Relaxed structures: Fm-3m GeTe(111) on F-43m GaAs(111)B

4 cells of GeTe(111) on 4 of GaAs(111)B, with [1-10] along [10-1]; the film is strained by −5.0% and −5.0% in the plane and +4.7% along its normal. The learned potential PET-MAD placed the film on the substrate, for up to three pairs of terminations. DFT then relaxed up to 6 Å on each side of the interface, with the rest of the substrate held and the rest of the film rigid, and the same atoms of each slab alone.

The interface (28 As, 28 Ga, 28 Ge and 28 Te atoms), relaxed in r2SCAN+rVV10:
112
Lattice="7.9899 0 0 -3.9949 6.9194 0 0 0 60.48" pbc="T T F"
Ga 3.992 2.481 6.609
Ga -2.154 5.673 6.609
Ga 2.153 5.671 6.605
As -0.003 0.291 6.692
As -1.746 3.308 6.691
As 1.741 3.31 6.689
As 0 6.915 6.752
Ga 0.002 0.004 9.174
Ga -1.991 3.454 9.174
Ga 1.993 3.455 9.171
Ga 0.003 6.918 9.248
As 1.993 1.155 10.038
As 6.001 1.155 10.039
As 0.002 4.604 10.038
As 3.996 4.611 10.028
Ga 1.998 1.153 12.475
Ga 5.992 1.153 12.475
Ga 0 4.613 12.475
Ga 3.995 4.613 12.475
As 0 2.307 13.29
As 3.995 2.307 13.29
As -1.998 5.766 13.29
As 1.998 5.766 13.29
Ga 0 2.307 15.737
Ga 3.995 2.307 15.737
Ga -1.998 5.766 15.737
Ga 1.998 5.766 15.737
As 0 0 16.552
As 3.995 0 16.552
As -1.997 3.46 16.552
As 1.997 3.46 16.552
Ga 0 0 18.999
Ga 3.995 0 18.999
Ga -1.997 3.46 18.999
Ga 1.997 3.46 18.999
As 1.998 1.153 19.814
As 5.992 1.153 19.814
As 0 4.613 19.814
As 3.995 4.613 19.814
Ga 1.998 1.153 22.26
Ga 5.992 1.153 22.26
Ga 0 4.613 22.26
Ga 3.995 4.613 22.26
As -0.001 2.302 23.023
As 2.001 5.769 23.025
As 3.989 2.309 23.092
As -2.002 5.768 23.154
Ga 0.011 2.229 25.44
Ga 2.066 5.792 25.444
Ga 4.018 2.288 25.56
Ga -2.088 5.812 25.675
As 1.984 3.464 26.289
As -1.973 3.423 26.368
As 0.036 6.907 26.367
As 7.919 0.04 26.573
Ga 0.913 4.071 28.426
Ge -1.162 2.381 28.484
Ge 1.325 6.712 28.491
Te 3.758 0.121 30.8
Te 5.744 3.555 30.799
Te 7.821 0.065 30.89
Te 1.873 3.5 30.948
Ge 5.781 1.242 32.343
Ge -0.201 4.697 32.306
Ge 1.706 1.196 32.542
Ge 3.785 4.793 32.538
Te -0.153 2.364 34.518
Te -2.155 5.825 34.537
Te 1.844 5.82 34.519
Te 3.836 2.366 34.551
Ge 3.818 0.069 36.176
Ge 7.813 0.069 36.176
Ge 1.821 3.529 36.176
Ge 5.816 3.529 36.176
Te 1.821 1.222 37.972
Te 5.816 1.222 37.972
Te -0.177 4.682 37.972
Te 3.818 4.682 37.972
Ge -0.177 2.376 39.769
Ge 3.818 2.376 39.769
Ge -2.174 5.835 39.769
Ge 1.821 5.835 39.769
Te 3.818 0.069 41.565
Te 7.813 0.069 41.565
Te 1.821 3.529 41.565
Te 5.816 3.529 41.565
Ge 1.821 1.222 43.362
Ge 5.816 1.222 43.362
Ge -0.177 4.682 43.362
Ge 3.818 4.682 43.362
Te -0.177 2.376 45.158
Te 3.818 2.376 45.158
Te -2.174 5.835 45.158
Te 1.821 5.835 45.158
Ge 3.818 0.069 46.955
Ge 7.813 0.069 46.955
Ge 1.821 3.529 46.955
Ge 5.816 3.529 46.955
Te 1.804 1.235 48.7
Te 3.801 4.695 48.7
Te 5.782 1.242 48.828
Te -0.211 4.702 48.828
Ge -0.124 2.346 50.346
Ge 1.873 5.806 50.346
Ge 3.828 2.371 50.83
Ge -2.165 5.831 50.83
Te 3.813 0.076 52.405
Te 5.81 3.536 52.405
Te 7.735 0.117 52.513
Te 1.742 3.577 52.513
Ge 1.827 1.221 53.916
Ge 3.824 4.68 53.916

The strained slab of Fm-3m GeTe(111) alone (28 Ge and 28 Te atoms), relaxed in r2SCAN+rVV10:
56
Lattice="7.9899 0 0 -3.9949 6.9194 0 0 0 38.4" pbc="T T F"
Ge -0.219 2.388 6.935
Ge 1.779 5.848 6.935
Te 7.904 0.005 8.263
Te 1.912 3.465 8.262
Te 3.767 0.087 8.402
Te 5.764 3.547 8.402
Ge 5.777 1.233 9.945
Ge -0.215 4.693 9.945
Ge 1.78 1.234 10.433
Ge 3.777 4.694 10.433
Te 3.842 2.35 11.933
Te -2.15 5.81 11.933
Te -0.181 2.366 12.098
Te 1.817 5.826 12.098
Ge 3.813 0.059 13.809
Ge 7.808 0.059 13.809
Ge 1.816 3.519 13.809
Ge 5.811 3.519 13.809
Te 1.816 1.213 15.605
Te 5.811 1.213 15.605
Te -0.182 4.672 15.605
Te 3.813 4.672 15.605
Ge -0.182 2.366 17.402
Ge 3.813 2.366 17.402
Ge -2.179 5.826 17.402
Ge 1.816 5.826 17.402
Te 3.813 0.059 19.198
Te 7.808 0.059 19.198
Te 1.816 3.519 19.198
Te 5.811 3.519 19.198
Ge 1.816 1.213 20.994
Ge 5.811 1.213 20.994
Ge -0.182 4.672 20.994
Ge 3.813 4.672 20.994
Te -0.182 2.366 22.791
Te 3.813 2.366 22.791
Te -2.179 5.826 22.791
Te 1.816 5.826 22.791
Ge 3.813 0.059 24.587
Ge 7.808 0.059 24.587
Ge 1.816 3.519 24.587
Ge 5.811 3.519 24.587
Te 1.799 1.226 26.333
Te 3.796 4.685 26.333
Te 5.777 1.232 26.46
Te -0.216 4.692 26.46
Ge -0.129 2.336 27.979
Ge 1.868 5.796 27.979
Ge 3.823 2.362 28.463
Ge -2.17 5.821 28.463
Te 3.808 0.066 30.038
Te 5.805 3.526 30.038
Te 7.73 0.108 30.146
Te 1.737 3.567 30.146
Ge 1.822 1.211 31.549
Ge 3.819 4.67 31.549

The interface (28 As, 28 Ga, 28 Ge and 28 Te atoms), relaxed in r2SCAN+rVV10:
112
Lattice="7.9899 0 0 -3.9949 6.9194 0 0 0 61.44" pbc="T T F"
As -2.003 5.761 6.576
Ga -2.003 3.704 8.134
Ga -3.782 6.794 8.142
Ga -0.223 6.79 8.144
As 5.984 1.148 8.663
Ga 1.994 3.463 9.017
As 1.994 1.129 9.282
As -0.03 4.619 9.282
As 4.017 4.624 9.285
Ga 5.992 1.155 11.38
Ga 1.997 1.166 11.704
Ga 0.011 4.606 11.703
Ga 3.985 4.607 11.707
As 0 2.307 12.438
As 3.995 2.307 12.438
As -1.998 5.766 12.438
As 1.998 5.766 12.438
Ga 0 2.307 14.884
Ga 3.995 2.307 14.884
Ga -1.998 5.766 14.884
Ga 1.998 5.766 14.884
As 0 0 15.7
As 3.995 0 15.7
As -1.997 3.46 15.7
As 1.997 3.46 15.7
Ga 0 0 18.146
Ga 3.995 0 18.146
Ga -1.997 3.46 18.146
Ga 1.997 3.46 18.146
As 1.998 1.153 18.962
As 5.992 1.153 18.962
As 0 4.613 18.962
As 3.995 4.613 18.962
Ga 1.998 1.153 21.408
Ga 5.992 1.153 21.408
Ga 0 4.613 21.408
Ga 3.995 4.613 21.408
As 0 2.307 22.223
As 3.995 2.307 22.223
As -1.998 5.766 22.223
As 1.998 5.766 22.223
Ga 0.031 2.289 24.68
Ga 3.996 2.306 24.68
Ga -1.963 5.747 24.653
Ga 2.028 5.748 24.68
As -1.97 3.446 25.479
As 2.005 3.456 25.548
As -3.945 6.891 25.462
As 0.025 6.903 25.48
Ga -3.745 6.776 27.91
Ga 2.236 3.323 28.044
Ga -1.998 3.522 27.953
Ga -0.054 6.89 27.954
As 6.113 1.084 28.408
Ge 0.168 4.517 28.452
As 2.081 1.086 28.978
As 4.097 4.575 28.978
Ge 6.184 1.044 30.779
Te 0.296 2.252 31.787
Te 2.193 5.539 31.788
Te -1.722 5.609 31.811
Te 4.13 2.23 31.883
Ge -3.705 6.754 33.322
Ge -1.766 3.383 33.407
Ge 0.183 6.759 33.408
Ge 2.201 3.344 34.007
Te 2.207 1 35.46
Te 0.186 4.506 35.5
Te 4.234 4.51 35.46
Te 6.212 1.027 35.614
Ge 0.2 2.192 37.212
Ge 4.195 2.192 37.212
Ge -1.798 5.652 37.212
Ge 2.197 5.652 37.212
Te -1.798 3.345 39.009
Te 2.197 3.345 39.009
Te -3.795 6.805 39.009
Te 0.2 6.805 39.009
Ge 2.197 1.039 40.805
Ge 6.192 1.039 40.805
Ge 0.2 4.499 40.805
Ge 4.195 4.499 40.805
Te 0.2 2.192 42.602
Te 4.195 2.192 42.602
Te -1.798 5.652 42.602
Te 2.197 5.652 42.602
Ge -1.798 3.345 44.398
Ge 2.197 3.345 44.398
Ge -3.795 6.805 44.398
Ge 0.2 6.805 44.398
Te 2.197 1.039 46.194
Te 6.192 1.039 46.194
Te 0.2 4.499 46.194
Te 4.195 4.499 46.194
Ge 0.2 2.192 47.991
Ge 4.195 2.192 47.991
Ge -1.798 5.652 47.991
Ge 2.197 5.652 47.991
Te 2.18 3.358 49.736
Te -3.812 6.818 49.736
Te -1.832 3.365 49.864
Te 0.166 6.825 49.864
Ge 6.245 1.009 51.382
Ge 0.252 4.469 51.382
Ge 2.207 1.035 51.866
Ge 4.204 4.494 51.866
Te 4.189 2.199 53.441
Te -1.803 5.659 53.441
Te 0.121 2.24 53.549
Te 2.119 5.7 53.549
Ge 2.203 3.344 54.952
Ge -3.789 6.803 54.952
